Relaxed structures from a DFT study of a vacancy of Al in Al2O3 (C2/m)

They can include metastable forms and reference structures, such as a clean host or a free molecule. Learned potentials proposed many of the starting structures, and made any amorphous part.

A periodic cell (Al75O114, charge -1, net moment 2 μB), relaxed in HSE06:
189
Lattice="1.3653 11.6324 -5.4461 -10.4372 5.8162 -5.4461 3.1706 7.2702 10.8922" pbc="T T T"
Al -8.428 14.68 -9.304
O -8.029 11.62 -7.578
O -8.045 14.549 -7.579
O -7.936 17.44 -7.474
Al -5.169 13.075 -7.052
Al -5.197 15.99 -7.066
O -4.226 11.63 -6.762
O -4.26 14.544 -6.764
Al -8.326 13.07 -6.465
Al -8.338 10.15 -6.437
Al -2.411 14.539 -6.441
Al -8.35 15.94 -6.398
O -6.484 10.189 -5.821
O -6.492 13.09 -5.826
O -6.507 16.007 -5.826
O -6.508 18.884 -5.82
O -0.581 11.631 -5.659
O -8.46 8.731 -5.075
O -2.599 10.16 -5.075
O -8.482 11.624 -5.086
O -2.597 13.106 -5.08
O -8.483 14.531 -5.071
O -2.582 16.003 -5.08
Al -6.753 5.816 -4.454
Al -6.66 8.719 -4.46
Al -6.652 11.623 -4.468
Al -6.646 14.533 -4.454
Al -0.796 10.203 -4.399
Al -0.795 13.057 -4.402
Al -6.657 17.455 -4.442
Al -6.65 20.37 -4.42
O 1.023 10.252 -4.2
O 1.023 13.009 -4.201
O -4.82 8.726 -4.119
O -4.816 11.635 -4.121
O -4.814 14.548 -4.127
O -4.814 17.454 -4.124
Al -3.899 7.262 -3.839
Al -3.882 10.178 -3.835
Al -3.878 13.087 -3.84
Al -3.872 16 -3.84
O -6.973 4.358 -3.316
O -6.977 7.273 -3.317
O -1.087 8.722 -3.298
O -6.957 10.183 -3.318
O -6.958 13.085 -3.329
O -1.088 14.539 -3.302
O -6.957 15.993 -3.321
O -6.956 18.917 -3.311
O -6.939 21.837 -3.312
O -1.202 11.631 -3.237
O -3.493 4.369 -2.137
O -3.493 7.265 -2.128
O -3.505 10.172 -2.12
O -3.504 13.098 -2.128
O -3.49 16.01 -2.128
O -3.49 18.922 -2.125
Al -0.651 5.766 -1.607
Al -6.57 7.266 -1.619
Al -0.658 8.703 -1.607
Al -6.553 10.177 -1.621
Al -0.665 11.623 -1.597
Al -6.548 13.095 -1.629
Al -0.659 14.533 -1.612
Al -6.557 16.022 -1.617
Al -0.661 17.442 -1.613
Al -6.56 18.964 -1.599
Al -6.554 21.96 -1.584
O 0.262 4.297 -1.328
O -5.638 5.815 -1.313
O 0.266 7.244 -1.31
O -5.638 8.717 -1.312
O 0.277 10.173 -1.318
O -5.631 11.635 -1.313
O 0.282 13.073 -1.321
O -5.633 14.559 -1.32
O 0.273 15.988 -1.311
O -5.638 17.484 -1.326
O -5.643 20.43 -1.331
Al -3.79 5.808 -0.994
Al -3.792 8.717 -0.994
Al -3.785 11.635 -0.998
Al -3.788 14.551 -0.997
Al -3.796 17.469 -0.992
Al -3.809 20.39 -0.979
Al 2.091 13.123 -0.947
O -1.975 2.916 -0.377
O -1.952 5.808 -0.367
O -1.956 8.72 -0.365
O -7.86 10.169 -0.379
O -1.959 11.629 -0.355
O -7.851 13.086 -0.408
O -1.956 14.541 -0.373
O -1.959 17.45 -0.372
Al -0.001 0 0
O -3.944 7.268 0.373
O -3.947 10.178 0.374
O 1.948 11.632 0.409
O -3.944 13.09 0.356
O 1.957 14.549 0.38
O -3.947 15.999 0.365
O -3.951 18.91 0.367
O -3.928 21.802 0.377
Al -7.994 11.596 0.947
Al -2.094 4.328 0.979
Al -2.107 7.249 0.992
Al -2.115 10.168 0.998
Al -2.118 13.083 0.999
Al -2.111 16.002 0.994
Al -2.113 18.91 0.995
O -0.26 4.288 1.331
O -0.265 7.234 1.326
O -6.176 8.73 1.312
O -0.27 10.159 1.321
O -6.185 11.646 1.321
O -0.272 13.084 1.313
O -6.18 14.546 1.318
O -0.265 16.001 1.313
O -6.169 17.474 1.31
O -0.265 18.903 1.313
O -6.165 20.421 1.329
Al 0.651 2.759 1.585
Al 0.657 5.754 1.6
Al -5.242 7.276 1.614
Al 0.654 8.696 1.617
Al -5.244 10.186 1.612
Al 0.645 11.623 1.63
Al -5.238 13.096 1.597
Al 0.65 14.541 1.622
Al -5.245 16.015 1.608
Al 0.667 17.452 1.62
Al -5.252 18.952 1.608
O -2.413 5.796 2.126
O -2.413 8.708 2.129
O -2.399 11.621 2.128
O -2.398 14.546 2.12
O -2.41 17.453 2.128
O -2.41 20.35 2.138
O -4.701 13.087 3.237
O 1.036 2.881 3.313
O 1.053 5.802 3.311
O 1.054 8.725 3.321
O -4.815 10.18 3.303
O 1.055 11.633 3.33
O 1.054 14.535 3.319
O -4.816 15.996 3.298
O 1.074 17.445 3.317
O 1.07 20.36 3.317
Al -2.031 8.718 3.84
Al -2.025 11.631 3.841
Al -2.021 14.54 3.835
Al -2.004 17.456 3.84
O -1.089 7.264 4.124
O -1.089 10.171 4.127
O -1.087 13.083 4.121
O -1.083 15.993 4.12
O -6.926 11.709 4.201
O -6.926 14.466 4.201
Al 0.747 4.348 4.421
Al 0.754 7.264 4.443
Al -5.108 11.662 4.402
Al -5.107 14.515 4.399
Al 0.743 10.185 4.455
Al 0.749 13.095 4.468
Al 0.757 16 4.46
Al 0.85 18.902 4.454
O -3.321 8.715 5.08
O 2.581 10.187 5.071
O -3.306 11.613 5.08
O 2.579 13.095 5.086
O -3.304 14.558 5.076
O 2.557 15.988 5.075
O -5.322 13.087 5.659
O 0.605 5.834 5.821
O 0.604 8.711 5.826
O 0.589 11.628 5.827
O 0.581 14.529 5.821
Al 2.447 8.779 6.399
Al -3.492 10.18 6.442
Al 2.435 14.568 6.437
Al 2.423 11.649 6.465
O -1.643 10.174 6.765
O -1.677 13.088 6.763
Al -0.706 8.728 7.066
Al -0.734 11.643 7.052
O 2.034 7.278 7.474
O 2.142 10.17 7.579
O 2.126 13.098 7.579
Al 2.526 10.038 9.304

A periodic cell (Al75O114, charge -2, net moment 1 μB), relaxed in HSE06:
189
Lattice="1.3653 11.6324 -5.4461 -10.4372 5.8162 -5.4461 3.1706 7.2702 10.8922" pbc="T T T"
Al -8.447 17.434 -9.313
O -8.03 11.598 -7.581
O -8.023 14.528 -7.578
O -8.039 17.446 -7.585
Al -5.154 13.082 -7.066
Al -5.182 16.017 -7.049
O -4.233 11.628 -6.755
O -4.266 14.559 -6.754
Al -8.325 10.129 -6.476
Al -8.317 13.065 -6.46
Al -8.326 15.998 -6.461
Al -2.417 14.536 -6.433
O -6.48 13.083 -5.862
O -6.478 10.182 -5.821
O -6.496 16.008 -5.822
O -6.494 18.918 -5.804
O -0.697 11.625 -5.673
O -8.456 8.738 -5.064
O -2.622 10.114 -5.068
O -8.466 11.65 -5.075
O -2.619 13.15 -5.085
O -8.465 14.523 -5.068
O -2.585 16.014 -5.076
Al -0.757 10.22 -4.483
Al -6.626 11.593 -4.512
Al -0.761 13.021 -4.479
Al -6.634 14.6 -4.499
Al -6.647 5.821 -4.412
Al -6.639 8.729 -4.42
Al -6.654 17.479 -4.426
Al -6.645 20.401 -4.439
O -4.813 8.729 -4.111
O 1.095 10.141 -4.136
O -4.827 11.655 -4.106
O 1.093 13.091 -4.141
O -4.836 14.565 -4.109
O -4.809 17.492 -4.13
Al -3.882 13.112 -3.852
Al -3.871 7.279 -3.829
Al -3.882 10.188 -3.831
Al -3.882 16.028 -3.84
O -7.035 13.095 -3.423
O -6.94 4.353 -3.298
O -6.944 7.289 -3.288
O -1.042 8.708 -3.324
O -6.935 10.208 -3.311
O -1.035 14.53 -3.332
O -6.939 15.999 -3.314
O -6.944 18.932 -3.312
O -1.07 11.614 -3.248
O -3.381 13.102 -2.198
O -3.495 4.376 -2.122
O -3.494 7.291 -2.117
O -3.475 10.186 -2.131
O -3.472 16.011 -2.143
O -3.506 18.91 -2.127
Al -0.648 5.76 -1.614
Al -6.553 7.327 -1.587
Al -0.663 8.7 -1.62
Al -6.557 10.315 -1.592
Al -0.644 11.62 -1.575
Al -0.658 14.527 -1.626
Al -6.552 15.897 -1.594
Al -0.647 17.449 -1.616
Al -6.547 18.917 -1.602
Al -6.566 21.922 -1.609
O 0.269 4.289 -1.329
O -5.635 5.85 -1.307
O 0.273 7.237 -1.323
O -5.646 8.798 -1.311
O 0.28 10.15 -1.296
O 0.284 13.083 -1.304
O 0.276 15.986 -1.335
O -5.651 17.423 -1.327
O -5.642 20.405 -1.326
O -5.573 11.693 -1.204
O -5.576 14.509 -1.203
Al -3.79 5.83 -0.988
Al -3.808 8.759 -0.976
Al -3.739 11.666 -1.04
Al 2.117 13.09 -0.996
Al -3.741 14.53 -1.039
Al -3.811 17.441 -0.987
Al -3.798 20.376 -1.014
O -1.958 2.909 -0.379
O -1.955 5.816 -0.376
O -1.957 8.72 -0.371
O -7.878 10.198 -0.367
O -1.946 11.62 -0.353
O -1.943 14.556 -0.378
O -1.956 17.455 -0.382
O -7.834 13.088 -0.281
Al -5.918 13.095 -0.062
O -3.975 13.093 0.215
O -3.953 7.286 0.374
O -3.933 10.183 0.388
O 1.957 11.634 0.379
O 1.949 14.54 0.37
O -3.93 15.993 0.376
O -3.953 18.887 0.364
O -3.927 21.792 0.381
Al -2.107 4.339 0.983
Al -2.111 7.267 0.987
Al -2.128 10.18 1.001
Al -8.118 11.655 1.004
Al -2.221 13.085 0.999
Al -2.122 15.989 0.988
Al -2.115 18.898 0.978
O -0.261 4.363 1.307
O -0.264 7.269 1.307
O -6.165 8.823 1.336
O -0.278 10.18 1.319
O -6.249 11.779 1.338
O -0.31 13.087 1.318
O -6.247 14.393 1.337
O -0.284 15.989 1.311
O -6.158 17.339 1.333
O -0.278 18.901 1.311
O -6.161 20.305 1.321
Al 0.658 2.899 1.603
Al 0.664 5.814 1.605
Al -5.257 7.342 1.612
Al 0.655 8.73 1.605
Al -5.236 10.336 1.621
Al 0.635 11.646 1.606
Al 0.639 14.531 1.608
Al -5.227 15.829 1.615
Al 0.643 17.443 1.611
Al -5.252 18.822 1.601
Al -5.246 21.777 1.601
O -2.409 5.811 2.12
O -2.403 8.71 2.129
O -2.436 11.629 2.133
O -2.437 14.54 2.125
O 3.434 16.015 2.132
O -2.403 17.455 2.125
O -2.406 20.35 2.127
Al -6.675 13.079 2.893
O 1.058 2.906 3.311
O 1.066 5.807 3.304
O 1.061 8.733 3.302
O -4.774 10.18 3.313
O 1.048 11.637 3.309
O 1.039 14.529 3.317
O -4.764 15.971 3.308
O 1.031 17.426 3.31
O 1.034 20.373 3.306
O -4.908 13.077 3.413
Al -2.013 8.71 3.837
Al -2.041 11.627 3.834
Al -2.043 14.531 3.83
Al -1.996 17.449 3.829
O -6.873 11.642 4.031
O -6.868 14.518 4.03
O -1.065 7.263 4.11
O -1.096 10.178 4.117
O -1.105 13.079 4.131
O -1.102 15.975 4.124
Al 0.745 4.36 4.444
Al 0.834 7.269 4.422
Al 0.745 10.181 4.44
Al 0.847 18.9 4.437
Al -5.108 11.62 4.493
Al 0.745 13.083 4.456
Al -5.104 14.532 4.494
Al 0.745 15.994 4.462
O -3.316 8.71 5.076
O 2.561 10.165 5.075
O -3.299 11.621 5.112
O 2.587 13.075 5.081
O -3.298 14.539 5.116
O 2.577 15.986 5.076
O 0.552 5.813 5.796
O 0.556 8.726 5.791
O 0.588 11.63 5.807
O 0.592 14.518 5.82
O -5.271 13.084 5.904
Al 2.322 8.704 6.447
Al -3.467 10.173 6.449
Al 2.438 11.594 6.439
Al 2.434 14.534 6.431
O -1.633 10.182 6.765
O -1.632 13.091 6.785
Al -0.713 8.72 7.055
Al -0.696 11.634 7.06
O 2.121 7.272 7.588
O 2.068 10.161 7.573
O 2.133 13.059 7.57
Al 2.506 10.046 9.278

A periodic cell (Al75O114, charge -3), relaxed in HSE06:
189
Lattice="1.3653 11.6324 -5.4461 -10.4372 5.8162 -5.4461 3.1706 7.2702 10.8922" pbc="T T T"
Al -8.455 17.436 -9.312
O -8.029 11.595 -7.612
O -8.021 14.53 -7.609
O -8.049 17.445 -7.587
Al -5.161 13.085 -7.066
Al -5.198 16.018 -7.032
O -4.231 11.631 -6.765
O -4.264 14.563 -6.764
Al -8.322 10.149 -6.465
Al -8.304 13.064 -6.476
Al -8.321 15.981 -6.457
Al -2.427 14.538 -6.423
O -6.496 13.079 -5.905
O -6.487 10.166 -5.811
O -6.505 16.03 -5.816
O -6.493 18.925 -5.809
O -0.71 11.631 -5.672
O -8.503 11.589 -5.151
O -8.467 8.72 -5.063
O -2.622 10.107 -5.068
O -2.636 13.156 -5.073
O -8.498 14.577 -5.14
O -2.58 16.023 -5.075
Al -0.765 10.223 -4.485
Al -0.777 13.026 -4.476
Al -6.652 5.829 -4.406
Al -6.645 8.758 -4.429
Al -6.683 11.689 -4.412
Al -6.694 14.5 -4.395
Al -6.656 17.449 -4.439
Al -6.644 20.392 -4.445
O 1.087 10.145 -4.151
O -4.815 8.728 -4.107
O -4.826 11.636 -4.119
O 1.083 13.093 -4.14
O -4.84 14.585 -4.121
O -4.808 17.492 -4.127
Al -3.874 7.282 -3.826
Al -3.887 10.19 -3.832
Al -3.932 13.113 -3.847
Al -3.885 16.025 -3.843
O -7.094 13.09 -3.445
O -6.936 4.358 -3.293
O -6.942 7.297 -3.291
O -1.043 8.708 -3.329
O -6.962 10.204 -3.299
O -1.078 11.618 -3.25
O -1.034 14.538 -3.33
O -6.967 16.001 -3.302
O -6.941 18.923 -3.32
O -3.391 13.103 -2.197
O -3.489 4.378 -2.119
O -3.491 7.291 -2.116
O -3.467 10.183 -2.13
O -3.467 16.013 -2.142
O -3.504 18.909 -2.131
Al -0.64 5.757 -1.616
Al -6.552 7.332 -1.59
Al -0.655 8.702 -1.624
Al -6.56 10.324 -1.593
Al -0.647 11.623 -1.579
Al -0.662 14.529 -1.624
Al -6.557 15.887 -1.594
Al -0.641 17.451 -1.616
Al -6.547 18.91 -1.611
Al -6.566 21.917 -1.612
O 0.26 4.278 -1.344
O -5.633 5.853 -1.309
O 0.275 7.237 -1.343
O -5.644 8.802 -1.31
O 0.274 10.159 -1.315
O 0.277 13.086 -1.303
O 0.269 15.984 -1.325
O -5.65 17.418 -1.329
O -5.641 20.4 -1.333
O -5.558 11.673 -1.169
O -5.564 14.528 -1.169
Al -3.789 5.831 -0.984
Al -3.805 8.76 -0.973
Al -3.734 11.665 -1.038
Al 2.114 13.083 -0.993
Al -3.74 14.53 -1.036
Al -3.81 17.44 -0.989
Al -3.793 20.375 -1.019
O -1.962 2.908 -0.374
O -1.947 5.818 -0.375
O -1.948 8.717 -0.37
O -7.879 10.197 -0.363
O -1.942 11.62 -0.35
O -1.944 14.557 -0.375
O -1.952 17.458 -0.381
O -7.835 13.086 -0.274
Al -5.921 13.094 -0.072
O -3.968 13.093 0.223
O -3.947 7.287 0.374
O -3.92 10.175 0.396
O 1.948 11.653 0.378
O 1.946 14.541 0.372
O -3.925 16.001 0.386
O -3.953 18.888 0.357
O -3.927 21.792 0.374
Al -2.096 4.346 0.985
Al -2.089 7.267 0.987
Al -2.113 10.173 1.004
Al -8.12 11.651 1.006
Al -2.221 13.085 1.001
Al -2.124 15.994 0.996
Al -2.114 18.899 0.981
O -0.254 4.374 1.315
O -0.241 7.268 1.309
O -6.162 8.822 1.334
O -0.267 10.168 1.325
O -6.251 11.779 1.347
O -0.312 13.086 1.322
O -6.251 14.389 1.346
O -0.285 15.989 1.315
O -6.163 17.336 1.32
O -0.276 18.903 1.311
O -6.166 20.305 1.301
Al 0.652 2.902 1.605
Al 0.713 5.821 1.598
Al -5.255 7.339 1.607
Al 0.703 8.719 1.598
Al -5.234 10.336 1.616
Al 0.635 11.641 1.606
Al 0.637 14.53 1.608
Al -5.231 15.829 1.617
Al 0.641 17.445 1.614
Al -5.258 18.821 1.585
Al -5.255 21.779 1.586
O -2.404 5.816 2.121
O -2.395 8.706 2.131
O -2.43 11.626 2.135
O -2.436 14.54 2.129
O 3.435 16.007 2.132
O -2.398 17.459 2.132
O -2.398 20.353 2.119
Al -6.674 13.078 2.89
O 1.046 2.901 3.315
O 1.051 5.794 3.315
O 1.046 8.744 3.312
O -4.774 10.182 3.309
O 1.039 11.641 3.312
O 1.034 14.531 3.317
O -4.774 15.972 3.309
O 1.032 17.428 3.311
O 1.034 20.377 3.311
O -4.91 13.079 3.418
Al -2.004 8.71 3.838
Al -2.043 11.631 3.838
Al -2.047 14.538 3.835
Al -2.015 17.458 3.85
O -6.875 11.638 4.03
O -6.876 14.511 4.032
O -1.061 7.264 4.116
O -1.101 10.184 4.125
O -1.109 13.084 4.133
O -1.105 15.981 4.125
Al 0.741 4.356 4.447
Al 0.847 7.268 4.408
Al 0.741 10.181 4.442
Al 0.832 18.905 4.441
Al -5.11 11.622 4.495
Al 0.741 13.085 4.456
Al -5.11 14.54 4.498
Al 0.74 15.998 4.46
O -3.314 8.711 5.071
O 2.557 10.165 5.078
O -3.301 11.623 5.113
O 2.584 13.074 5.073
O -3.302 14.534 5.115
O 2.574 15.984 5.069
O 0.552 5.81 5.803
O 0.554 8.727 5.797
O 0.585 11.632 5.811
O 0.589 14.517 5.82
O -5.276 13.079 5.908
Al 2.318 8.699 6.45
Al 2.434 11.59 6.438
Al 2.431 14.534 6.427
Al -3.467 10.179 6.453
O -1.631 10.184 6.765
O -1.632 13.092 6.786
Al -0.713 8.722 7.059
Al -0.698 11.636 7.066
O 2.117 7.267 7.592
O 2.062 10.157 7.573
O 2.133 13.057 7.565
Al 2.501 10.042 9.278

A periodic cell (Al75O114, charge -1, net moment 2 μB), relaxed in DD-r2SCAN (33.2% exact exchange):
189
Lattice="1.3586 11.5454 -5.41 -10.3475 5.7727 -5.41 3.1359 7.2159 10.82" pbc="T T T"
Al -8.347 14.573 -9.24
O -7.952 11.533 -7.528
O -7.967 14.439 -7.527
O -7.864 17.31 -7.436
Al -5.123 12.977 -7.004
Al -5.15 15.87 -7.017
O -4.184 11.543 -6.72
O -4.218 14.435 -6.72
Al -8.263 10.074 -6.394
Al -8.251 12.971 -6.42
Al -2.384 14.429 -6.399
Al -8.275 15.819 -6.356
O -6.424 10.113 -5.78
O -6.432 12.992 -5.784
O -6.448 15.887 -5.786
O -6.449 18.743 -5.781
O -0.57 11.544 -5.624
O -8.41 11.537 -5.053
O -8.388 8.665 -5.043
O -2.574 10.084 -5.045
O -2.572 13.008 -5.049
O -8.411 14.422 -5.039
O -2.557 15.883 -5.048
Al -6.696 5.773 -4.422
Al -6.602 8.654 -4.43
Al -0.786 10.126 -4.372
Al -6.594 11.537 -4.437
Al -0.786 12.961 -4.375
Al -6.589 14.425 -4.425
Al -6.599 17.324 -4.415
Al -6.592 20.216 -4.393
O 1.018 10.175 -4.171
O 1.017 12.912 -4.171
O -4.778 8.661 -4.09
O -4.774 11.549 -4.091
O -4.772 14.439 -4.097
O -4.772 17.324 -4.095
Al -3.861 7.208 -3.813
Al -3.843 10.103 -3.809
Al -3.839 12.99 -3.815
Al -3.833 15.881 -3.814
O -6.916 4.325 -3.291
O -6.92 7.22 -3.292
O -1.08 8.657 -3.276
O -6.901 10.107 -3.295
O -6.903 12.988 -3.305
O -1.082 14.43 -3.28
O -6.903 15.875 -3.299
O -6.902 18.774 -3.29
O -6.885 21.672 -3.291
O -1.193 11.544 -3.219
O -3.458 4.336 -2.124
O -3.458 7.211 -2.114
O -3.47 10.096 -2.106
O -3.47 13 -2.113
O -3.456 15.891 -2.114
O -3.455 18.781 -2.112
Al -0.647 5.722 -1.597
Al -6.515 7.213 -1.607
Al -0.654 8.638 -1.597
Al -6.501 10.101 -1.61
Al -0.66 11.536 -1.589
Al -6.497 12.998 -1.616
Al -0.656 14.424 -1.601
Al -6.505 15.903 -1.607
Al -0.657 17.312 -1.602
Al -6.509 18.823 -1.59
Al -6.503 21.797 -1.575
O 0.262 4.264 -1.321
O -5.589 5.771 -1.305
O 0.266 7.189 -1.303
O -5.588 8.653 -1.304
O 0.278 10.096 -1.313
O -5.584 11.548 -1.305
O 0.282 12.975 -1.315
O -5.587 14.451 -1.313
O 0.273 15.869 -1.304
O -5.59 17.355 -1.319
O -5.595 20.278 -1.324
Al -3.756 5.765 -0.987
Al -3.758 8.652 -0.987
Al -3.752 11.548 -0.991
Al -3.756 14.442 -0.989
Al -3.763 17.339 -0.985
Al -3.776 20.238 -0.972
Al 2.076 13.027 -0.941
O -1.957 2.893 -0.371
O -1.934 5.764 -0.362
O -1.937 8.654 -0.361
O -7.794 10.093 -0.374
O -1.941 11.542 -0.353
O -7.785 12.989 -0.396
O -1.939 14.432 -0.369
O -1.942 17.32 -0.368
Al 0 0 0
O -3.912 7.213 0.368
O -3.916 10.102 0.37
O 1.931 11.545 0.397
O -3.913 12.992 0.354
O 1.94 14.44 0.375
O -3.917 15.879 0.361
O -3.92 18.769 0.363
O -3.897 21.64 0.372
Al -7.93 11.506 0.942
Al -2.079 4.296 0.973
Al -2.091 7.194 0.985
Al -2.098 10.091 0.99
Al -2.102 12.985 0.992
Al -2.096 15.881 0.988
Al -2.098 18.769 0.988
O -0.259 4.255 1.325
O -0.265 7.179 1.32
O -6.127 8.665 1.305
O -0.268 10.082 1.313
O -6.136 11.558 1.316
O -0.271 12.985 1.306
O -6.132 14.437 1.313
O -0.266 15.88 1.305
O -6.121 17.344 1.304
O -0.265 18.762 1.306
O -6.116 20.27 1.322
Al 0.649 2.736 1.576
Al 0.655 5.711 1.591
Al -5.197 7.222 1.603
Al 0.651 8.63 1.608
Al -5.199 10.109 1.602
Al 0.643 11.536 1.617
Al -5.194 12.998 1.59
Al 0.647 14.432 1.611
Al -5.2 15.896 1.598
Al 0.661 17.321 1.608
Al -5.207 18.812 1.598
O -2.399 5.753 2.112
O -2.398 8.643 2.115
O -2.384 11.533 2.114
O -2.384 14.437 2.107
O -2.396 17.323 2.115
O -2.397 20.198 2.125
O -4.661 12.989 3.22
O 1.03 2.862 3.292
O 1.048 5.76 3.291
O 1.049 8.659 3.3
O -4.773 10.103 3.281
O 1.049 11.546 3.306
O 1.047 14.426 3.296
O -4.774 15.876 3.277
O 1.066 17.313 3.293
O 1.062 20.209 3.292
Al -2.021 8.653 3.815
Al -2.015 11.544 3.815
Al -2.011 14.431 3.81
Al -1.993 17.325 3.814
O -1.082 7.21 4.096
O -1.083 10.094 4.098
O -1.081 12.985 4.092
O -1.077 15.872 4.09
O -6.872 11.621 4.172
O -6.872 14.358 4.172
Al 0.738 4.318 4.394
Al 0.745 7.21 4.415
Al 0.734 10.109 4.426
Al -5.068 11.573 4.376
Al 0.74 12.997 4.438
Al -5.068 14.408 4.373
Al 0.748 15.88 4.431
Al 0.842 18.76 4.422
O -3.297 8.65 5.049
O 2.557 10.112 5.04
O -3.282 11.526 5.05
O -3.28 14.449 5.046
O 2.533 15.869 5.044
O 2.556 12.997 5.054
O -5.284 12.989 5.625
O 0.595 5.79 5.781
O 0.594 8.646 5.787
O 0.578 11.542 5.785
O 0.57 14.42 5.78
Al 2.421 8.715 6.357
Al -3.47 10.104 6.399
Al 2.397 11.563 6.421
Al 2.409 14.46 6.394
O -1.636 10.099 6.721
O -1.67 12.991 6.721
Al -0.704 8.664 7.018
Al -0.731 11.557 7.005
O 2.01 7.223 7.436
O 2.113 10.095 7.528
O 2.098 13.001 7.529
Al 2.493 9.961 9.241

A periodic cell (Al75O114, charge -2, net moment 1 μB), relaxed in DD-r2SCAN (33.2% exact exchange):
189
Lattice="1.3586 11.5454 -5.41 -10.3475 5.7727 -5.41 3.1359 7.2159 10.82" pbc="T T T"
Al -8.371 17.304 -9.254
O -7.955 11.513 -7.529
O -7.948 14.419 -7.527
O -7.965 17.316 -7.537
Al -5.112 12.985 -7.016
Al -5.139 15.899 -7.002
O -4.195 11.542 -6.712
O -4.228 14.452 -6.71
Al -8.253 10.056 -6.43
Al -8.246 12.969 -6.415
Al -2.394 14.428 -6.389
Al -8.254 15.879 -6.418
O -6.421 10.106 -5.78
O -6.423 12.987 -5.813
O -6.439 15.891 -5.781
O -6.437 18.778 -5.763
O -0.683 11.539 -5.637
O -2.596 13.05 -5.052
O -8.386 8.672 -5.032
O -2.597 10.042 -5.038
O -8.395 11.562 -5.042
O -8.394 14.416 -5.035
O -2.564 15.895 -5.045
Al -0.749 10.143 -4.455
Al -6.571 11.505 -4.48
Al -0.753 12.926 -4.451
Al -6.579 14.493 -4.469
Al -6.592 5.778 -4.383
Al -6.584 8.664 -4.392
Al -6.6 17.35 -4.399
Al -6.59 20.25 -4.41
O -4.772 8.666 -4.082
O 1.087 10.064 -4.105
O -4.786 11.568 -4.076
O 1.084 12.995 -4.111
O -4.795 14.457 -4.079
O -4.769 17.363 -4.1
Al -3.834 7.226 -3.803
Al -3.844 10.114 -3.806
Al -3.846 13.014 -3.824
Al -3.846 15.91 -3.814
O -6.977 12.998 -3.387
O -6.887 4.322 -3.275
O -6.891 7.235 -3.266
O -1.039 8.644 -3.302
O -6.884 10.131 -3.29
O -1.032 14.423 -3.309
O -6.887 15.881 -3.293
O -6.892 18.792 -3.29
O -1.065 11.528 -3.229
O -3.351 13.005 -2.18
O -3.463 4.345 -2.108
O -3.461 7.238 -2.103
O -3.442 10.111 -2.117
O -3.44 15.893 -2.128
O -3.474 18.77 -2.113
Al -0.647 5.716 -1.602
Al -6.503 7.275 -1.576
Al -0.662 8.636 -1.609
Al -6.509 10.241 -1.583
Al -0.644 11.534 -1.566
Al -0.658 14.419 -1.615
Al -6.504 15.778 -1.585
Al -0.646 17.319 -1.605
Al -6.498 18.778 -1.591
Al -6.518 21.763 -1.598
O 0.266 4.256 -1.322
O -5.589 5.808 -1.3
O 0.27 7.184 -1.315
O -5.601 8.734 -1.305
O 0.277 10.075 -1.29
O 0.281 12.986 -1.299
O 0.272 15.867 -1.328
O -5.606 17.294 -1.32
O -5.598 20.255 -1.319
O -5.529 11.607 -1.198
O -5.532 14.402 -1.197
Al -3.76 5.788 -0.981
Al -3.778 8.695 -0.969
Al -3.709 11.579 -1.031
Al 2.1 12.993 -0.99
Al -3.712 14.424 -1.03
Al -3.781 17.312 -0.98
Al -3.768 20.225 -1.006
O -1.944 2.888 -0.373
O -1.94 5.773 -0.371
O -1.942 8.656 -0.366
O -7.815 10.123 -0.362
O -1.929 14.448 -0.373
O -1.941 17.326 -0.377
O -1.931 11.535 -0.349
O -7.771 12.991 -0.28
Al -5.872 12.998 -0.063
O -3.947 12.997 0.217
O -3.925 7.233 0.369
O -3.905 10.109 0.382
O 1.936 11.549 0.374
O 1.929 14.433 0.365
O -3.902 15.874 0.371
O -3.925 18.748 0.36
O -3.898 21.631 0.377
Al -2.095 4.308 0.977
Al -2.099 7.214 0.98
Al -2.114 10.105 0.993
Al -8.057 11.568 0.995
Al -2.208 12.989 0.994
Al -2.109 15.871 0.981
Al -2.103 18.758 0.973
O -0.265 4.33 1.299
O -0.267 7.216 1.299
O -6.118 8.76 1.329
O -0.28 10.105 1.31
O -6.203 11.692 1.33
O -0.312 12.991 1.311
O -6.201 14.287 1.329
O -0.286 15.872 1.303
O -6.111 17.209 1.327
O -0.28 18.761 1.304
O -6.115 20.153 1.315
Al 0.653 2.879 1.593
Al 0.656 5.77 1.593
Al -5.214 7.289 1.601
Al 0.647 8.666 1.592
Al -5.193 10.262 1.612
Al 0.629 11.561 1.595
Al 0.633 14.424 1.597
Al -5.184 15.71 1.606
Al 0.638 17.315 1.6
Al -5.209 18.682 1.592
Al -5.203 21.614 1.592
O -2.399 5.768 2.106
O -2.393 8.646 2.116
O -2.423 11.542 2.119
O -2.424 14.434 2.112
O 3.398 15.896 2.118
O -2.392 17.326 2.112
O -2.396 20.199 2.116
Al -6.623 12.983 2.869
O 1.049 2.886 3.289
O 1.055 5.764 3.28
O 1.051 8.67 3.278
O -4.736 10.106 3.292
O 1.039 11.551 3.286
O 1.03 14.421 3.294
O -4.727 15.853 3.288
O 1.021 17.296 3.287
O 1.024 20.223 3.284
O -4.867 12.981 3.388
Al -2.005 8.646 3.812
Al -2.033 11.542 3.809
Al -2.034 14.424 3.805
Al -1.988 17.319 3.804
O -6.821 11.557 4.002
O -6.816 14.409 4.001
O -1.061 7.21 4.081
O -1.092 10.103 4.088
O -1.101 12.982 4.101
O -1.098 15.857 4.096
Al 0.733 4.328 4.415
Al 0.823 7.216 4.391
Al 0.734 10.106 4.41
Al 0.734 12.986 4.427
Al 0.734 15.875 4.432
Al 0.837 18.759 4.406
Al -5.07 11.536 4.464
Al -5.066 14.425 4.465
O -3.294 8.646 5.046
O 2.535 10.09 5.044
O 2.561 12.978 5.05
O 2.55 15.866 5.045
O -3.277 11.536 5.08
O -3.276 14.431 5.084
O 0.543 8.662 5.749
O 0.54 5.771 5.754
O 0.576 11.544 5.766
O 0.579 14.411 5.779
O -5.236 12.987 5.859
Al 2.294 8.642 6.402
Al -3.448 10.098 6.407
Al 2.41 11.509 6.396
Al 2.406 14.427 6.389
O -1.628 10.106 6.723
O -1.626 12.994 6.742
Al -0.712 8.656 7.007
Al -0.695 11.548 7.013
O 2.091 7.219 7.534
O 2.038 10.086 7.523
O 2.102 12.962 7.52
Al 2.471 9.969 9.217
